Relaxed surfaces of SrNiGa3 (I4mm)

Miller indices refer to the conventional cell with roughly a = 4.3 Å, c = 10.5 Å. A slab's termination, or an adsorbate's site, needn't be the most stable one. Unless it was free, the lattice is the bulk crystal's, which may come from another functional.

A (001) slab (9 Ga, 3 Ni and 3 Sr atoms), relaxed in r2SCAN with the first 5 atoms held:
15
Lattice="4.3132 0 0 0 4.3132 0 0 0 29.1834" pbc="T T F"
Ga 2.157 0 12.846
Ga 0 2.157 12.846
Ni 2.157 2.157 13.936
Sr 0 0 15.337
Ga 2.157 2.157 16.337
Ga 2.157 0 7.911
Ga 0 2.157 7.911
Ni 0 0 8.667
Sr 2.157 2.157 10.339
Ga 0 0 11.103
Ga 2.157 0 18.022
Ga 0 2.157 18.022
Ni 0 0 19.033
Sr 2.157 2.157 20.531
Ga 0 0 21.279

A (112) slab (18 Ga, 6 Ni and 6 Sr atoms), relaxed in r2SCAN with the first 10 atoms held:
30
Lattice="5.9823 0 0 0 6.0998 0 0 0 29.743" pbc="T T F"
Ni 0.103 0 12.948
Ga 4.371 1.525 13.704
Sr 1.308 3.05 13.662
Ga 4.371 4.575 13.704
Ga 2.169 0 14.172
Ni 4.531 3.05 15.571
Sr 5.736 0 16.285
Ga 2.816 1.525 16.328
Ga 2.816 4.575 16.328
Ga 0.614 3.05 16.795
Ni 2.917 0 8.097
Sr 4.234 3.05 8.285
Ga 1.296 1.611 8.605
Ga 1.296 4.489 8.605
Ga 5.211 0 8.696
Ni 1.667 3.05 10.462
Sr 2.895 0 11.046
Ga 5.911 1.471 11.037
Ga 5.911 4.629 11.037
Ga 3.78 3.05 11.545
Ni 2.84 0 18.194
Sr 4.092 3.05 18.818
Ga 1.167 1.526 19.075
Ga 1.167 4.574 19.075
Ga 4.9 0 19.357
Ni 1.385 3.05 20.951
Ga 5.631 1.484 21.499
Ga 5.631 4.616 21.499
Sr 2.607 0 21.722
Ga 3.55 3.05 21.913

A (105) slab (36 Ga, 12 Ni and 12 Sr atoms), relaxed in r2SCAN with the first 24 atoms held:
60
Lattice="8.6265 0 0 -2.1566 11.9483 0 0 0 26.0076" pbc="T T F"
Sr 2.157 0.266 10.876
Sr 6.47 0.266 10.876
Ga 0 5.303 11.416
Ga 4.313 5.303 11.416
Ga 2.157 3.356 12.345
Ga 6.47 3.356 12.345
Ni 2.157 5.772 12.399
Ni 6.47 5.772 12.399
Sr 0 8.321 12.734
Sr 4.313 8.321 12.734
Ga 2.157 10.699 12.708
Ga 6.47 10.699 12.708
Ga 0 1.41 13.274
Ga 4.313 1.41 13.274
Ga 0 11.412 14.202
Ga 4.313 11.412 14.202
Ni 2.157 1.879 14.257
Ni 6.47 1.879 14.257
Sr 0 4.429 14.592
Sr 4.313 4.429 14.592
Ga 2.157 6.806 14.566
Ga 6.47 6.806 14.566
Ga 2.157 9.466 15.131
Ga 6.47 9.466 15.131
Ga 2.159 1.155 7.852
Ga 6.473 1.155 7.856
Ni 0.003 1.503 8.655
Ni 4.315 1.502 8.658
Ga 2.157 11.161 8.714
Ga 6.471 11.159 8.717
Sr 2.156 4.229 8.902
Sr 6.468 4.229 8.902
Ga -0.007 6.696 9.068
Ga 4.315 6.702 9.064
Ga -0.003 9.239 9.597
Ga 4.312 9.244 9.589
Ga 2.155 7.27 10.497
Ga 6.467 7.27 10.5
Ni 2.156 9.703 10.508
Ni 6.467 9.703 10.512
Ga -0.001 2.667 10.747
Ga 4.315 2.671 10.75
Ga 0.053 7.476 15.849
Ga 4.259 7.474 15.85
Ni 0.014 9.879 16.101
Ni 4.3 9.876 16.103
Sr 4.31 0.524 16.5
Ga 2.134 2.896 16.513
Ga 6.491 2.896 16.48
Sr 0.001 0.4 16.639
Ga 6.469 5.574 16.858
Ga 2.153 5.42 17.369
Ga 4.375 3.842 17.847
Ni -0.046 6.229 17.847
Ni 4.355 6.223 17.845
Ga -0.06 3.844 17.864
Ga 5.203 8.639 17.984
Ga -0.898 8.65 17.979
Sr 2.153 8.484 18.338
Sr 6.467 6.235 19.843

A (100) slab (18 Ga, 6 Ni and 6 Sr atoms), relaxed in r2SCAN:
30
Lattice="4.3132 0 0 0 10.293 0 0 0 26.1831" pbc="T T F"
Ga 2.157 0.978 7.604
Sr 2.157 5.148 7.586
Ga 0 7.899 7.585
Ga 0 2.497 7.737
Ni 2.157 8.872 7.833
Ni 0 3.774 9.746
Ga 2.157 2.649 9.838
Ga 0 6.153 9.783
Ga 2.157 7.765 9.924
Sr 0 10.243 9.866
Ga 0 2.679 11.918
Ga 2.157 1.006 12.012
Sr 2.157 5.148 12.027
Ga 0 7.785 12.014
Ni 2.157 8.884 12.065
Ni 0 3.737 14.118
Sr 0 0.001 14.156
Ga 2.157 2.639 14.169
Ga 0 6.152 14.171
Ga 2.157 7.826 14.265
Ga 0 2.619 16.259
Sr 2.157 5.096 16.317
Ga 0 7.796 16.345
Ga 2.157 1.007 16.4
Ni 2.157 8.92 16.437
Ni 0 3.725 18.35
Ga 2.157 7.644 18.446
Sr 0 0.002 18.597
Ga 2.157 2.752 18.598
Ga 0 6.125 18.579

A (103) slab (18 Ga, 6 Ni and 6 Sr atoms), relaxed in r2SCAN with the first 10 atoms held:
30
Lattice="4.3132 0 0 -2.1566 8.2671 0 0 0 30.1681" pbc="T T F"
Ga 0 0.444 13.117
Ga 0 3.163 13.07
Sr 0 6.401 13.676
Ni 2.157 3.841 13.923
Ga 2.157 1.475 14.413
Ga 2.157 5.336 15.802
Ga 2.157 8.055 15.755
Sr 0 3.025 16.362
Ni 2.157 0.466 16.608
Ga 0 6.367 17.098
Ga 2.156 1.715 7.833
Ga 0.001 7.361 7.895
Sr 2.157 4.914 8.206
Ni 0 2.384 8.593
Ga 0.001 0.047 9.004
Ga 0 3.836 10.421
Ga -0.001 6.493 10.43
Sr 2.157 1.505 11.04
Ni 2.156 7.225 11.2
Ga 2.157 4.844 11.72
Ga 2.157 1.995 18.468
Ga 2.156 4.699 18.46
Sr 2.157 7.932 19.003
Ni 0 5.393 19.326
Ga 0.001 3.038 19.682
Ga 0 6.733 21.28
Ga 2.157 1.112 21.408
Ni 0 1.868 21.679
Sr 2.158 4.362 21.827
Ga 2.158 7.846 22.291

A (104) slab (60 Ga, 20 Ni and 20 Sr atoms), relaxed in r2SCAN with the first 34 atoms held:
100
Lattice="8.6265 0 0 0 20.0901 0 0 0 26.4493" pbc="T T F"
Ga 2.157 11.337 11.802
Ga 6.47 11.337 11.802
Ni 2.157 6.402 11.95
Ni 6.47 6.402 11.95
Sr 0 8.972 12.048
Sr 4.313 8.972 12.048
Ga 2.157 3.992 12.12
Ga 6.47 3.992 12.12
Ga 2.157 14.037 12.12
Ga 6.47 14.037 12.12
Ga 0 19.53 12.907
Ga 4.313 19.53 12.907
Ni 0 14.595 13.055
Ni 4.313 14.595 13.055
Ga 0 2.14 13.225
Ga 4.313 2.14 13.225
Ga 0 12.185 13.225
Ga 4.313 12.185 13.225
Sr 2.157 17.165 13.153
Sr 6.47 17.165 13.153
Ga 2.157 7.633 14.012
Ga 6.47 7.633 14.012
Ni 2.157 2.698 14.16
Ni 6.47 2.698 14.16
Ga 2.157 0.288 14.33
Ga 6.47 0.288 14.33
Sr 0 5.268 14.258
Sr 4.313 5.268 14.258
Ga 2.157 10.333 14.33
Ga 6.47 10.333 14.33
Ga 0 15.826 15.117
Ga 4.313 15.826 15.117
Ni 0 10.891 15.265
Ni 4.313 10.891 15.265
Ga 2.157 1.369 7.921
Ga 6.47 1.369 7.921
Ni 0 1.806 8.65
Ga 0 6.968 8.637
Ga 4.313 6.973 8.637
Ni 4.313 1.804 8.657
Sr 2.158 4.53 8.652
Sr 6.468 4.53 8.652
Ga 0 9.562 8.933
Ga 4.313 9.563 8.931
Ga 0 19.637 8.946
Ga 4.313 19.637 8.939
Sr 0 12.697 9.726
Sr 4.313 12.695 9.727
Ga 2.154 15.203 9.68
Ga 6.473 15.203 9.68
Ni 2.156 10.147 9.786
Ni 6.471 10.147 9.786
Ga 2.156 7.762 9.893
Ga 6.471 7.762 9.893
Ga 2.156 17.812 9.965
Ga 6.471 17.812 9.965
Ga 0 3.132 10.616
Ga 4.313 3.134 10.621
Ni 0 18.326 10.836
Ni 4.313 18.328 10.831
Ga 0 15.919 11.031
Ga 4.313 15.919 11.028
Sr 2.156 0.803 11.063
Sr 6.471 0.803 11.063
Ga 0 5.778 11.055
Ga 4.313 5.775 11.054
Sr 2.162 13.449 15.319
Sr 6.465 13.449 15.319
Ga 0 8.505 15.361
Ga 4.313 8.503 15.354
Ga 4.313 18.558 15.421
Ga 0 18.479 15.503
Ga 2.137 3.843 16.281
Ga 6.489 3.843 16.281
Ga 2.212 16.591 16.334
Ga 6.414 16.591 16.334
Ni 2.177 19.011 16.368
Ni 6.45 19.011 16.368
Sr 4.313 1.504 16.538
Sr 0 1.382 16.693
Ga 2.155 6.475 16.719
Ga 6.472 6.475 16.719
Ni 4.313 7.152 17.242
Ni 0 7.155 17.251
Ga 0 12.106 17.365
Ga 4.313 12.103 17.41
Ga 0 4.802 17.504
Ga 4.313 4.802 17.485
Ga 0 14.8 17.504
Sr 2.157 9.675 17.609
Sr 6.47 9.675 17.609
Ga 4.313 14.686 18.083
Ni 2.112 15.536 18.437
Ni 6.515 15.536 18.437
Ga 1.263 17.961 18.35
Ga 7.364 17.961 18.35
Ga 2.097 13.159 18.636
Ga 6.53 13.159 18.636
Sr 4.313 17.832 18.707
Sr 0 15.731 20.42

A (213) slab (21 Ga, 7 Ni and 7 Sr atoms), relaxed in r2SCAN with the first 13 atoms held:
35
Lattice="5.9823 0 0 1.5549 9.5185 0 0 0 27.0157" pbc="T T F"
Ga 5.926 0.009 11.37
Ga 3.724 1.346 12.239
Ga 5.926 2.941 12.21
Sr 2.863 4.419 12.59
Ni 1.658 7.547 12.744
Ga 5.926 5.873 13.051
Ga 3.724 7.21 13.921
Ga 5.926 8.805 13.892
Sr 1.308 0.764 14.271
Ni 6.086 3.892 14.426
Ga 4.371 2.218 14.733
Ga 2.169 3.555 15.602
Ga 4.371 5.149 15.573
Ni 4.525 8.794 8.102
Ga 3.066 6.992 8.222
Ga 6.793 8.555 8.783
Ga 1.336 0.671 8.993
Sr 4.299 2.164 9.051
Ni 3.104 5.151 9.614
Ga 1.393 3.541 9.688
Ga 5.299 4.939 10.412
Ga 1.447 6.591 10.534
Sr 4.444 8.041 10.958
Ni 1.667 1.665 11.124
Sr 1.305 6.656 15.836
Ni 4.583 0.251 16.183
Ga 4.376 8.033 16.364
Ga 2.827 1.556 17.212
Ga 2.298 9.451 17.353
Sr 5.77 2.973 17.666
Ni 4.583 6.065 17.818
Ga 2.81 4.483 18.063
Ga 6.671 5.762 18.841
Ga 2.778 7.277 18.775
Sr 5.67 8.765 19.169

A (101) slab (24 Ga, 8 Ni and 8 Sr atoms), relaxed in r2SCAN with the first 18 atoms held:
40
Lattice="5.9823 0 0 -2.8725 8.0464 0 0 0 31.3123" pbc="T T F"
Ga 1.498 1.733 12.705
Ga 3.053 5.756 12.705
Ni 3.213 3.382 13.126
Ni -1.214 7.406 13.126
Ga -0.704 2.584 14.054
Ga 0.851 6.607 14.054
Ga 5.926 0.022 14.694
Ga 1.498 4.045 14.694
Sr 2.863 1.205 15.656
Sr -1.564 5.229 15.656
Ga -0.056 2.334 16.683
Ga 1.498 6.357 16.683
Ni 1.658 3.983 17.104
Ni -2.769 8.007 17.104
Ga 3.724 3.185 18.032
Ga -0.704 7.208 18.032
Ga 4.371 0.623 18.672
Ga -0.056 4.646 18.672
Sr -2.841 8.028 7.766
Ga 3.066 1.16 8.744
Ga -1.206 5.08 8.752
Ni 0.291 6.867 9.164
Ni 4.754 2.761 9.264
Ga 0.916 2.075 9.946
Ga 2.35 5.92 9.949
Ga 3.033 3.48 10.719
Ga -1.407 7.463 10.744
Sr 4.432 0.6 11.669
Sr -0.007 4.626 11.715
Sr 1.267 1.822 19.597
Sr 2.85 5.83 19.616
Ga -0.079 7.011 20.566
Ga 4.437 2.887 20.918
Ni 4.614 0.501 21.1
Ni 0.053 4.642 21.114
Ga 2.025 3.731 22.104
Ga -2.166 7.842 22.116
Ga 2.834 1.31 22.455
Ga -1.763 5.162 22.566
Sr 1.167 6.497 23.443

A (213) slab (42 Ga, 14 Ni and 14 Sr atoms), relaxed in r2SCAN with the first 28 atoms held:
70
Lattice="9.6447 0 0 -1.9289 11.8082 0 0 0 27.17" pbc="T T F"
Ni 4.822 3.594 11.217
Ni 3.858 9.498 11.217
Ga 2.893 5.016 11.524
Ga 1.929 10.92 11.524
Ga 4.822 1.501 12.394
Ga 5.787 5.489 12.365
Ga 3.858 7.405 12.394
Ga 4.822 11.393 12.365
Sr 7.716 2.845 12.744
Sr 6.751 8.749 12.744
Ni 0.964 4.539 12.899
Ni 0 10.443 12.899
Ga 0 0.057 13.205
Ga -0.964 5.961 13.205
Ga 2.893 0.53 14.046
Ga 1.929 6.434 14.046
Ga 0.964 2.446 14.075
Ga 0 8.35 14.075
Sr 3.858 3.791 14.426
Sr 2.893 9.695 14.426
Ni 6.751 5.484 14.58
Ni 5.787 11.388 14.58
Ga 5.787 1.002 14.887
Ga 4.822 6.907 14.887
Ga 8.68 1.475 15.728
Ga 7.716 7.379 15.728
Ga 6.751 3.391 15.757
Ga 5.787 9.296 15.757
Sr 9.631 0.011 7.759
Ni 1.705 7.892 8.218
Ni 2.622 1.75 8.29
Ga -0.402 8.814 8.279
Ga 0.802 3.223 8.361
Ga 1.76 5.633 8.846
Ga 0.962 11.287 8.906
Ga 2.927 9.662 9.073
Ga 3.593 3.719 9.158
Sr 4.775 6.906 9.23
Sr 5.666 1.133 9.29
Ni 8.587 2.64 9.658
Ni 7.456 8.692 9.7
Ga 5.571 10.09 9.69
Ga 6.773 4.144 9.908
Ga 7.705 6.502 10.549
Ga 8.561 0.512 10.674
Ga -0.018 4.585 10.662
Ga -0.951 10.46 10.72
Sr 1.881 1.822 11.13
Sr 0.969 7.814 11.092
Sr 0.016 4.761 15.964
Sr -0.942 10.638 16.007
Ni 2.94 6.394 16.294
Ni 3.882 0.504 16.355
Ga 1.896 1.946 16.524
Ga 1.033 7.773 16.769
Ga 4.815 2.465 17.388
Ga 3.895 8.292 17.398
Ga 2.885 4.347 17.506
Ga 2.026 10.162 17.511
Sr 4.826 11.59 17.822
Sr 5.881 5.628 17.92
Ni -1.051 7.463 17.931
Ni 0.023 1.337 17.981
Ga 7.917 2.904 18.108
Ga 6.654 8.805 18.274
Ga 0.871 3.348 18.917
Ga 0.022 9.272 18.926
Ga -0.32 5.615 18.998
Ga 7.689 11.034 19.02
Sr 2.793 0.759 19.373

A (301) slab (48 Ga, 16 Ni and 16 Sr atoms), relaxed in r2SCAN with the first 30 atoms held:
80
Lattice="8.6265 0 0 -2.1566 15.5894 0 0 0 26.7914" pbc="T T F"
Ga 2.157 10.876 11.398
Ga 6.47 10.876 11.398
Ga 0 12.516 11.627
Ga 4.313 12.516 11.627
Sr 2.157 14.982 11.972
Sr 6.47 14.982 11.972
Ga 2.157 2.023 12.339
Ga 6.47 2.023 12.339
Ni 0 3.102 12.49
Ni 4.313 3.102 12.49
Ga 0 5.48 12.822
Ga 4.313 5.48 12.822
Ga 2.157 7.12 13.051
Ga 6.47 7.12 13.051
Sr 0 9.587 13.396
Sr 4.313 9.587 13.396
Ga 2.157 12.217 13.763
Ga 6.47 12.217 13.763
Ni 0 13.296 13.914
Ni 4.313 13.296 13.914
Ga 2.157 0.085 14.246
Ga 6.47 0.085 14.246
Ga 0 1.725 14.475
Ga 4.313 1.725 14.475
Sr 2.157 4.191 14.82
Sr 6.47 4.191 14.82
Ga 0 6.822 15.187
Ga 4.313 6.822 15.187
Ni 2.157 7.901 15.338
Ni 6.47 7.901 15.338
Sr -0.001 0.014 7.722
Ga 2.182 2.712 8.108
Ga 6.441 2.733 8.081
Ni 0 3.627 8.342
Ni 4.31 3.76 8.404
Ga -0.003 6.05 8.48
Ga 4.312 6.17 8.49
Ga 2.122 7.597 8.825
Ga 6.502 7.59 8.848
Sr 0.001 10.221 9.061
Sr 4.312 10.173 9.062
Ga 2.158 13.091 9.325
Ga 6.459 12.807 9.489
Ni -0.042 13.841 9.66
Ni 4.348 13.863 9.67
Ga 2.275 0.6 9.819
Ga 6.349 0.625 9.808
Ga 4.307 2.266 10.22
Ga 0.006 2.261 10.262
Sr 2.161 4.779 10.57
Sr 6.465 4.767 10.571
Ga -0.001 7.401 10.907
Ga 4.314 7.407 10.943
Ni 2.154 8.528 11.027
Ni 6.473 8.524 11.041
Ga 2.159 10.259 15.709
Ga 6.468 10.259 15.701
Ga 0.001 11.879 15.852
Ga 4.313 11.885 15.87
Sr 2.157 14.339 16.208
Sr 6.469 14.338 16.208
Ga 6.468 1.375 16.533
Ga 2.156 1.608 16.84
Ni -0.039 2.56 16.776
Ni 4.349 2.563 16.768
Ga 0.066 4.932 17.191
Ga 4.243 4.933 17.195
Ga 2.157 6.456 17.236
Ga 6.467 6.432 17.263
Sr -0.004 8.978 17.752
Sr 4.316 8.977 17.752
Ga 2.17 11.684 18.1
Ga 6.456 11.674 18.101
Ni -0.001 12.666 18.074
Ni 4.314 12.731 18.084
Ga 0.075 1.023 18.567
Ga 4.24 1.031 18.569
Ga 0.003 14.984 18.596
Ga 4.31 15.109 18.566
Sr 6.469 3.438 18.984

A (101) slab (12 Ga, 4 Ni and 4 Sr atoms), relaxed in r2SCAN with the first 8 atoms held:
20
Lattice="4.3132 0 0 -2.1566 5.5801 0 0 0 30.2857" pbc="T T F"
Ni 0 1.778 12.099
Ga 0 3.992 13.027
Ga 2.157 5.52 13.667
Sr 2.157 2.236 14.63
Ga 0 4.686 15.656
Ni 0 0.111 16.077
Ga 0 2.325 17.005
Ga 2.157 3.853 17.645
Ga 2.157 2.563 7.79
Ni 0 3.404 8.267
Ga 2.157 0.099 8.852
Ga 0 1.566 9.712
Sr 2.157 3.95 10.656
Ga 2.157 0.802 11.623
Sr 2.157 0.568 18.592
Ga 0 3.014 19.557
Ni 2.157 4.07 20.101
Ga 0 0.761 21.03
Ga 2.157 2.13 21.542
Sr 0 4.418 22.402

A (215) slab (24 Ga, 8 Ni and 8 Sr atoms), relaxed in r2SCAN with the first 17 atoms held:
40
Lattice="8.5438 0 0 -3.1001 7.9615 0 0 0 25.9568" pbc="T T F"
Sr 4.182 0.645 10.81
Ga 0.596 5.434 10.79
Ga 3.227 5.972 11.219
Ga 7.416 0.771 11.923
Ni 1.161 1.543 11.964
Ga 5.874 2.994 12.198
Sr -2.184 6.167 12.218
Ga -0.04 3.532 12.627
Ga 1.049 6.293 13.33
Ni 3.339 7.064 13.371
Ga 2.607 0.554 13.605
Sr 3.094 3.727 13.625
Ga 5.238 1.092 14.034
Ga 6.327 3.853 14.738
Ni 0.072 4.624 14.779
Sr -0.173 1.286 15.033
Ga 4.785 6.075 15.013
Sr 2.068 5.515 7.9
Ga -0.178 7.837 7.91
Ni 5.013 0.909 8.057
Ga 1.883 2.245 8.051
Ga 4.284 3.078 8.498
Ga 5.241 5.683 9.092
Ga 3.781 7.87 9.181
Sr -1.119 3.101 9.272
Ni -1.038 6.278 9.35
Ga 0.916 0.418 9.787
Ga 2.144 3.254 10.559
Ni 4.439 4.015 10.651
Ga -1.171 6.574 15.335
Ni 5.388 2.213 16.247
Ga 3.099 1.521 16.377
Ga 1.571 3.725 16.466
Sr 1.911 6.856 16.513
Ga 4.125 4.202 16.838
Ni -1.335 7.743 17.335
Ga 5.048 6.861 17.619
Ga 6.823 1.166 17.803
Sr -1.297 4.424 17.893
Ga 0.858 1.793 18.086

A (301) slab (24 Ga, 8 Ni and 8 Sr atoms), relaxed in r2SCAN with the first 15 atoms held:
40
Lattice="4.3132 0 0 -2.1566 15.5894 0 0 0 26.4239" pbc="T T F"
Ga 0 12.516 11.26
Sr 2.157 14.982 11.604
Ga 2.157 2.023 11.972
Ni 0 3.102 12.122
Ga 0 5.48 12.455
Ga 2.157 7.12 12.684
Sr 0 9.587 13.028
Ga 2.157 12.217 13.396
Ni 0 13.296 13.546
Ga 2.157 0.085 13.879
Ga 0 1.725 14.108
Sr 2.157 4.191 14.452
Ga 0 6.822 14.82
Ni 2.157 7.901 14.97
Ga 2.157 10.279 15.302
Ga 2.157 2.808 7.817
Ni 0 3.779 8.065
Ga -0.001 6.174 8.122
Ga 2.156 7.635 8.485
Sr 0 10.21 8.647
Ga 2.156 12.937 9.023
Ni -0.001 13.826 9.324
Ga 2.156 0.593 9.385
Ga 0 2.252 9.852
Sr 2.156 4.816 10.222
Ga -0.001 7.437 10.566
Ni 2.156 8.553 10.682
Ga 2.157 10.908 10.975
Ga 0.002 11.891 15.495
Sr 2.158 14.338 15.838
Ga 2.157 1.379 16.174
Ni 0.001 2.553 16.435
Ga 0.001 4.98 16.787
Ga 2.159 6.455 16.896
Sr 0.001 8.986 17.365
Ga 2.159 11.682 17.746
Ni 0.002 12.688 17.713
Ga 0.002 0.978 18.242
Ga 0.002 15.052 18.191
Sr 2.158 3.442 18.583

A (104) slab (60 Ga, 20 Ni and 20 Sr atoms), relaxed in r2SCAN with the first 34 atoms held:
100
Lattice="8.6265 0 0 0 20.0901 0 0 0 26.5207" pbc="T T F"
Ga 2.157 15.041 11.874
Ga 6.47 15.041 11.874
Ni 2.157 10.107 12.022
Ni 6.47 10.107 12.022
Sr 0 12.676 12.12
Sr 4.313 12.676 12.12
Ga 2.157 7.696 12.191
Ga 6.47 7.696 12.191
Ga 2.157 17.741 12.191
Ga 6.47 17.741 12.191
Ga 0 3.144 12.979
Ga 4.313 3.144 12.979
Ni 0 18.3 13.127
Ni 4.313 18.3 13.127
Sr 2.157 0.779 13.225
Sr 6.47 0.779 13.225
Ga 0 5.844 13.296
Ga 4.313 5.844 13.296
Ga 0 15.889 13.296
Ga 4.313 15.889 13.296
Ga 2.157 11.337 14.084
Ga 6.47 11.337 14.084
Ni 2.157 6.402 14.232
Ni 6.47 6.402 14.232
Sr 0 8.972 14.33
Sr 4.313 8.972 14.33
Ga 2.157 3.992 14.401
Ga 6.47 3.992 14.401
Ga 2.157 14.037 14.401
Ga 6.47 14.037 14.401
Ga 0 19.53 15.189
Ga 4.313 19.53 15.189
Ni 0 14.595 15.337
Ni 4.313 14.595 15.337
Sr 0 0.257 7.931
Ga 2.154 5.051 8.002
Ga 6.472 5.051 8.002
Ni 4.313 5.478 8.729
Ni 0 5.556 8.733
Sr 2.155 8.222 8.721
Sr 6.471 8.222 8.721
Ga 0 10.67 8.688
Ga 4.313 10.657 8.712
Ga 4.313 3.213 9.024
Ga 0 3.302 8.989
Ga 4.313 13.245 9
Ga 0 13.26 8.995
Ga 2.182 18.887 9.687
Ga 6.445 18.887 9.687
Sr 0 16.383 9.843
Sr 4.313 16.374 9.803
Ni 2.158 13.841 9.857
Ni 6.468 13.841 9.857
Ga 2.223 1.421 9.991
Ga 6.403 1.421 9.991
Ga 2.153 11.457 9.964
Ga 6.474 11.457 9.964
Ga 0 6.848 10.705
Ga 4.313 6.825 10.685
Ni 0 1.908 10.867
Ni 4.313 1.934 10.955
Sr 2.153 4.504 11.139
Sr 6.473 4.504 11.139
Ga 0 9.497 11.123
Ga 4.313 9.47 11.122
Ga 0 19.57 11.14
Ga 4.313 19.588 11.095
Ga 0 12.208 15.423
Ga 4.313 12.216 15.427
Sr 2.158 17.164 15.37
Sr 6.468 17.164 15.37
Ga 0 2.156 15.499
Ga 4.313 2.08 15.56
Ga 2.097 0.197 16.396
Ga 6.529 0.197 16.396
Ni 2.129 2.631 16.41
Ni 6.497 2.631 16.41
Ga 2.174 7.545 16.351
Ga 6.452 7.545 16.351
Sr 0 5.207 16.608
Sr 4.313 5.082 16.766
Ga 2.156 10.175 16.788
Ga 6.471 10.175 16.788
Ni 4.313 10.85 17.303
Ni 0 10.856 17.307
Ga 0 15.814 17.448
Ga 4.313 15.808 17.448
Ga 0 8.503 17.556
Ga 4.313 8.498 17.574
Sr 2.156 13.376 17.681
Sr 6.47 13.376 17.681
Ga 4.313 18.546 17.829
Ga 0 18.426 18.074
Ga 3.077 1.6 18.365
Ga 5.549 1.6 18.365
Ni 2.18 19.287 18.494
Ni 6.447 19.287 18.494
Ga 2.181 16.866 18.607
Ga 6.446 16.866 18.607
Sr 0 1.474 18.805

A (110) slab (30 Ga, 10 Ni and 10 Sr atoms), relaxed in r2SCAN:
50
Lattice="6.0998 0 0 0 10.293 0 0 0 30.6496" pbc="T T F"
Ga 1.378 7.583 7.947
Ga 4.722 7.583 7.947
Ga 0 9.504 9.033
Sr 3.05 0.177 9.1
Sr 0 4.823 9.071
Ni 3.05 6.438 9.101
Ga 3.05 4.092 9.29
Ni 0 1.471 9.603
Ga 1.457 7.601 10.622
Ga 4.643 7.601 10.622
Ga 1.621 2.567 10.887
Ga 4.479 2.567 10.887
Ga 3.05 9.204 12.211
Sr 0 10.284 12.231
Ni 3.05 1.303 12.325
Ga 0 4.236 12.302
Sr 3.05 5.301 12.289
Ni 0 6.607 12.277
Ga 1.544 2.522 13.782
Ga 4.556 2.522 13.782
Ga 1.477 7.659 13.859
Ga 4.623 7.659 13.859
Ni 0 1.451 15.304
Ga 3.05 4.209 15.295
Ni 3.05 6.598 15.346
Sr 3.05 10.279 15.276
Sr 0 5.133 15.374
Ga 0 9.355 15.355
Ga 1.573 2.512 16.791
Ga 4.527 2.512 16.791
Ga 1.506 7.668 16.868
Ga 4.594 7.668 16.868
Ni 0 6.45 18.325
Ga 3.05 9.382 18.347
Sr 0 0.155 18.361
Ni 3.05 1.461 18.373
Ga 0 4.058 18.439
Sr 3.05 5.137 18.418
Ga 1.429 7.713 19.762
Ga 4.671 7.713 19.762
Ga 1.593 2.454 20.028
Ga 4.507 2.454 20.028
Ni 3.05 6.618 21.047
Ga 0 9.238 21.36
Ni 0 1.291 21.548
Sr 0 5.323 21.55
Ga 3.05 4.358 21.617
Sr 3.05 9.969 21.578
Ga 1.672 2.436 22.702
Ga 4.428 2.436 22.702

A (312) slab (24 Ga, 8 Ni and 8 Sr atoms), relaxed in r2SCAN with the first 18 atoms held:
40
Lattice="5.9823 0 0 -0.2373 12.1391 0 0 0 25.2442" pbc="T T F"
Sr 4.418 0.731 10.696
Ga -0.056 3.803 10.717
Ga 2.816 9.872 10.717
Ga 2.169 7.242 10.952
Ni 1.658 2.382 11.655
Ga 1.498 0.001 12.035
Ga 4.371 6.071 12.035
Sr 5.736 9.069 12.014
Ga 3.724 3.44 12.27
Ni 2.976 10.72 12.974
Sr 1.308 5.268 13.333
Ga 5.926 2.27 13.354
Ga 2.816 8.339 13.354
Ga 5.041 11.778 13.589
Ni 4.531 6.919 14.292
Sr 2.863 1.467 14.651
Ga 4.371 4.538 14.672
Ga 1.261 10.608 14.672
Ni 3.42 1.441 8.039
Sr 1.363 8.284 8.017
Ga 3.067 11.254 8.141
Ga 5.802 5.257 8.244
Ga 5.43 2.706 8.266
Ni 4.587 9.785 9.107
Sr 2.811 4.41 9.287
Ga 4.38 7.444 9.328
Ga 1.492 1.448 9.374
Ga 0.587 11.014 9.513
Ni 0.156 6.187 10.373
Ga 0.572 7.982 14.839
Ni 0.188 3.235 15.638
Ga 2.762 6.967 16.004
Sr 4.27 10.021 16.205
Ga 2.252 4.276 16.324
Ga 0.092 1.03 16.483
Ni 1.336 11.4 16.885
Ga 4.378 2.996 17.182
Ga 1.309 9.059 17.158
Sr 5.664 6.056 17.281
Ga 2.999 0.814 17.747

A (310) slab (24 Ga, 8 Ni and 8 Sr atoms), relaxed in r2SCAN with the first 12 atoms held:
40
Lattice="8.5438 0 0 -2.3437 8.2161 0 0 0 26.3117" pbc="T T F"
Ga 4.315 0.058 11.792
Ga -1.128 4.166 11.792
Sr 7.449 0.813 12.474
Ni 1.161 3.803 12.474
Ga 2.607 5.719 12.474
Ga 2.138 1.701 13.156
Ga 5.238 5.809 13.156
Ni 4.427 1.338 13.838
Ga 5.874 3.255 13.838
Sr -0.173 6.564 13.838
Ga -0.04 3.344 14.52
Ga 3.061 7.452 14.52
Ga -0.33 3.189 8.128
Ga 3.888 4.097 8.308
Sr 6.139 8.16 8.354
Ni 1.946 2.829 8.471
Ga 3.409 1.041 8.825
Ga 6.011 2.143 8.807
Ga 6.36 4.748 9.173
Sr 1.087 5.755 9.554
Ni 5.374 0.138 9.727
Ga 4.242 6.423 10.361
Ga 1.057 2.51 10.552
Ni 6.515 6.243 11.029
Ga -0.61 8.156 11.05
Sr 4.181 3.221 11.273
Ga 0.569 0.875 15.207
Sr 3.055 4.086 15.196
Ni 5.366 7.161 15.203
Ga 3.188 0.846 15.835
Ga 6.257 5.01 15.81
Ni 0.053 4.881 16.474
Sr 6.231 1.538 16.636
Ga 1.648 6.634 16.681
Ga 4.202 6.504 17.199
Ga 0.818 2.791 17.318
Ni 3.081 2.331 17.631
Ga 4.686 4.087 17.98
Sr -1.208 7.574 17.959
Ga 7.251 4.216 18.24
